Relaxed structures: P63/mmc BN(0001) on Fm-3m BaF2(111)

3 cells of BN(0001) on 1 of BaF2(111), with [01-10] along [10-1]; the film is strained by +0.4% and +0.4% in the plane and +0.6% along its normal. The learned potential PET-MAD placed the film on the substrate, for up to three pairs of terminations. DFT then relaxed up to 6 Å on each side of the interface, with the rest of the substrate held and the rest of the film rigid, and the same atoms of each slab alone.

The interface (18 B, 6 Ba, 12 F and 18 N atoms), relaxed in r2SCAN+rVV10:
54
Lattice="4.3524 0 0 -2.1762 3.7693 0 0 0 51.84" pbc="T T F"
F 2.177 3.768 6.506
Ba 2.173 1.251 7.331
F -0.001 2.509 8.239
F 2.177 1.258 9.976
Ba -0.005 2.512 10.885
F 0 0 11.786
F 0 2.513 13.563
Ba 0 0 14.451
F 2.176 1.256 15.34
F 0 0 17.117
Ba 2.176 1.256 18.005
F 0 2.513 18.894
F 2.176 1.256 20.671
Ba 0 2.513 21.568
F 0 0.001 22.49
F -0.001 2.515 24.219
Ba -0.001 0.003 25.124
F 2.174 1.26 25.914
B 2.162 1.284 28.644
B -0.015 0.028 28.694
N 2.889 0.026 28.675
N 0.709 1.283 28.673
N -1.465 2.542 28.672
B -0.014 2.54 28.677
N -0.023 0.045 31.968
B 2.878 0.046 31.968
B 0.702 1.302 31.968
N 2.153 1.302 31.969
B -1.474 2.558 31.968
N -0.023 2.558 31.968
N 2.868 0.042 35.244
B 4.319 0.042 35.244
N 0.692 1.299 35.244
B 2.143 1.299 35.244
B -0.034 2.555 35.244
N 2.868 2.555 35.244
B 2.868 0.042 38.498
N 4.319 0.042 38.498
B 0.692 1.299 38.498
N 2.143 1.299 38.498
N -0.034 2.555 38.498
B 2.868 2.555 38.498
N 2.87 0.029 41.868
B 4.321 0.029 41.868
N 0.694 1.286 41.868
B 2.145 1.286 41.868
B -0.031 2.542 41.868
N 2.87 2.542 41.868
B 2.877 0.036 45.217
N 4.328 0.036 45.218
B 0.701 1.292 45.217
N 2.152 1.292 45.218
N -0.024 2.549 45.218
B 2.877 2.549 45.217

The strained slab of P63/mmc BN(0001) alone (18 B and 18 N atoms), relaxed in r2SCAN+rVV10:
36
Lattice="4.3524 0 0 -2.1762 3.7693 0 0 0 30.24" pbc="T T F"
B -0.017 0.046 6.774
N 2.885 0.046 6.774
N 0.708 1.302 6.774
B 2.16 1.302 6.774
N -1.468 2.559 6.774
B -0.017 2.559 6.774
N -0.029 0.052 10.117
B 2.872 0.051 10.118
B 0.696 1.308 10.117
N 2.147 1.308 10.117
B -1.48 2.564 10.117
N -0.029 2.564 10.117
B -0.031 0.056 13.492
N 2.871 0.056 13.492
N 0.694 1.313 13.492
B 2.145 1.313 13.492
N -1.482 2.569 13.492
B -0.031 2.569 13.492
N -0.031 0.056 16.746
B 2.871 0.056 16.746
B 0.694 1.313 16.746
N 2.145 1.313 16.746
B -1.482 2.569 16.746
N -0.031 2.569 16.746
N 2.873 0.043 20.116
B 4.324 0.043 20.117
N 0.696 1.3 20.116
B 2.147 1.3 20.117
B -0.029 2.556 20.117
N 2.873 2.556 20.116
N -0.022 0.05 23.466
B 2.88 0.05 23.465
B 0.704 1.307 23.465
N 2.155 1.307 23.466
B -1.472 2.563 23.465
N -0.022 2.563 23.466
